Relaxed structures: Au4AlP10

One point defect at a time was put into Au4AlP10: P vacancy (site 3 of 4); Au vacancy (4-fold site); Al-on-Au antisite (4-fold site). The perfect cell has 30 atoms. Its lattice was held, and the atoms relaxed.

Au4AlP10 (R3m), relaxed in r2SCAN (VASP):
{"group": "R3m", "cell": {"a": 7.293, "c": 18.284}, "sites": [["Al", "3a", 0, 0, 0.5871], ["Au", "3a", 0, 0, 0.001], ["Au", "9b", 0.0781, 0.5391, 0.1372], ["P", "3a", 0, 0, 0.1297], ["P", "9b", 0.0063, 0.5031, 0.9961], ["P", "9b", 0.1695, 0.3391, 0.8348], ["P", "9b", 0.1741, 0.3482, 0.9542]]}

Au4AlP10 (R3m), relaxed in PBEsol (GPAW):
{"group": "R3m", "cell": {"a": 7.277, "c": 18.238}, "sites": [["Al", "3a", 0, 0, 0.414], ["Au", "3a", 0, 0, 0.9988], ["Au", "9b", 0.2048, 0.4096, 0.1976], ["P", "3a", 0, 0, 0.8702], ["P", "9b", 0.0037, 0.5018, 0.4987], ["P", "9b", 0.0146, 0.5073, 0.3787], ["P", "9b", 0.1684, 0.3368, 0.3358]]}

A neutral P vacancy (site 3 of 4) in Au4AlP10 (R3m), 30-atom cell, relaxed in r2SCAN (VASP):
29
Lattice="-7.2929 0 0 -3.6465 -6.3159 0 3.6465 -2.1053 12.1895" pbc="T T T"
P -9.079 -3.179 0.064
P -7.23 -6.244 0.166
P -5.5 -3.249 0.166
P -9.064 -5.229 0.813
P -7.297 -2.167 0.813
P -5.653 -5.158 1.235
Al -3.617 -2.123 1.458
P -9.032 -5.276 2.975
P -7.24 -2.171 2.975
P -7.161 -4.287 3.515
Au -4.958 -1.348 3.527
Au -3.539 -3.784 3.671
Au -2.139 -1.359 3.671
Au -7.292 -4.211 5.952
P -1.816 -7.373 6.136
P -5.521 -7.358 6.16
P -3.681 -4.171 6.16
P -7.325 -6.388 6.904
P -5.423 -3.094 6.904
P -1.91 -3.108 6.894
Al -3.68 -6.297 7.554
P -0.03 -6.315 9.09
P -1.901 -3.113 9.119
P 1.807 -3.133 9.09
Au -3.675 -7.915 9.68
Au -5.064 -5.497 9.689
Au -2.276 -5.492 9.68
P -3.725 -2.06 9.787
Au -0.057 -8.388 12.149

A neutral P vacancy (site 3 of 4) in Au4AlP10 (R3m), 30-atom cell, relaxed in PBEsol (GPAW):
29
Lattice="-7.277 0 0 -3.6385 -6.3021 0 3.6385 -2.1007 12.1587" pbc="T T T"
P -9.074 -3.164 0.042
P -7.209 -6.237 0.141
P -5.48 -3.243 0.141
P -9.055 -5.224 0.797
P -7.28 -2.15 0.797
P -5.649 -5.141 1.275
Al -3.614 -2.115 1.455
P -9.016 -5.27 2.968
P -7.222 -2.161 2.968
P -7.105 -4.301 3.476
Au -4.966 -1.334 3.541
Au -3.545 -3.776 3.655
Au -2.141 -1.344 3.655
Au -7.268 -4.207 5.912
P -1.82 -7.352 6.092
P -5.484 -7.336 6.125
P -3.665 -4.187 6.125
P -7.302 -6.374 6.874
P -5.408 -3.094 6.874
P -1.894 -3.108 6.865
Al -3.661 -6.289 7.567
P -0.027 -6.286 9.069
P -1.885 -3.113 9.107
P 1.792 -3.136 9.069
Au -3.665 -7.914 9.708
Au -5.062 -5.48 9.691
Au -2.256 -5.473 9.708
P -3.719 -2.054 9.765
Au -0.11 -8.339 12.138

A neutral Au vacancy (4-fold site) in Au4AlP10 (R3m), 30-atom cell, relaxed in r2SCAN (VASP):
{"group": "R3m", "cell": {"a": 7.293, "c": 36.568}, "sites": [["Al", "3a", 0, 0, 0.2068], ["Al", "3a", 0, 0, 0.7042], ["Au", "3a", 0, 0, 0.4994], ["Au", "9b", 0.0775, 0.5388, 0.9321], ["Au", "9b", 0.079, 0.5395, 0.4305], ["P", "3a", 0, 0, 0.4348], ["P", "3a", 0, 0, 0.9396], ["P", "9b", 0.0052, 0.5026, 0.6878], ["P", "9b", 0.0068, 0.5034, 0.5024], ["P", "9b", 0.0099, 0.505, 0.0027], ["P", "9b", 0.1688, 0.3376, 0.0812], ["P", "9b", 0.1716, 0.3433, 0.5835], ["P", "9b", 0.1741, 0.3481, 0.5236]]}

A neutral Au vacancy (4-fold site) in Au4AlP10 (R3m), 30-atom cell, relaxed in PBEsol (GPAW):
{"group": "R3m", "cell": {"a": 7.277, "c": 36.476}, "sites": [["Al", "3a", 0, 0, 0.295], ["Al", "3a", 0, 0, 0.7927], ["Au", "3a", 0, 0, 0.5009], ["Au", "9b", 0.2044, 0.4088, 0.4006], ["Au", "9b", 0.205, 0.41, 0.9019], ["P", "3a", 0, 0, 0.059], ["P", "3a", 0, 0, 0.5656], ["P", "9b", 0.0015, 0.5008, 0.2524], ["P", "9b", 0.0093, 0.5046, 0.7496], ["P", "9b", 0.0148, 0.5074, 0.8099], ["P", "9b", 0.1687, 0.3374, 0.8318], ["P", "9b", 0.1703, 0.3406, 0.3312], ["P", "9b", 0.1721, 0.3442, 0.6463]]}

A neutral Al-on-Au antisite (4-fold site) in Au4AlP10 (R3m), 30-atom cell, relaxed in r2SCAN (VASP):
{"group": "R3m", "cell": {"a": 7.293, "c": 36.568}, "sites": [["Al", "3a", 0, 0, 0.2071], ["Al", "3a", 0, 0, 0.7098], ["Al", "3a", 0, 0, 0.9991], ["Au", "3a", 0, 0, 0.4985], ["Au", "9b", 0.0728, 0.5364, 0.4327], ["Au", "9b", 0.0759, 0.5379, 0.9313], ["P", "3a", 0, 0, 0.4336], ["P", "3a", 0, 0, 0.9332], ["P", "9b", 0.0059, 0.503, 0.5019], ["P", "9b", 0.168, 0.336, 0.5826], ["P", "9b", 0.1688, 0.3376, 0.0829], ["P", "9b", 0.1693, 0.3386, 0.334], ["P", "9b", 0.1744, 0.3488, 0.5229], ["P", "9b", 0.1772, 0.3545, 0.023]]}

A neutral Al-on-Au antisite (4-fold site) in Au4AlP10 (R3m), 30-atom cell, relaxed in PBEsol (GPAW):
{"group": "R3m", "cell": {"a": 7.277, "c": 36.476}, "sites": [["Al", "3a", 0, 0, 0.001], ["Al", "3a", 0, 0, 0.2902], ["Al", "3a", 0, 0, 0.7926], ["Au", "3a", 0, 0, 0.5015], ["Au", "9b", 0.2029, 0.4059, 0.9001], ["Au", "9b", 0.2043, 0.4085, 0.4013], ["P", "3a", 0, 0, 0.0668], ["P", "3a", 0, 0, 0.5664], ["P", "9b", 0.0001, 0.5, 0.7505], ["P", "9b", 0.0016, 0.5008, 0.2503], ["P", "9b", 0.0094, 0.5047, 0.9998], ["P", "9b", 0.0147, 0.5074, 0.8106], ["P", "9b", 0.021, 0.5105, 0.3107], ["P", "9b", 0.1684, 0.3368, 0.8319]]}
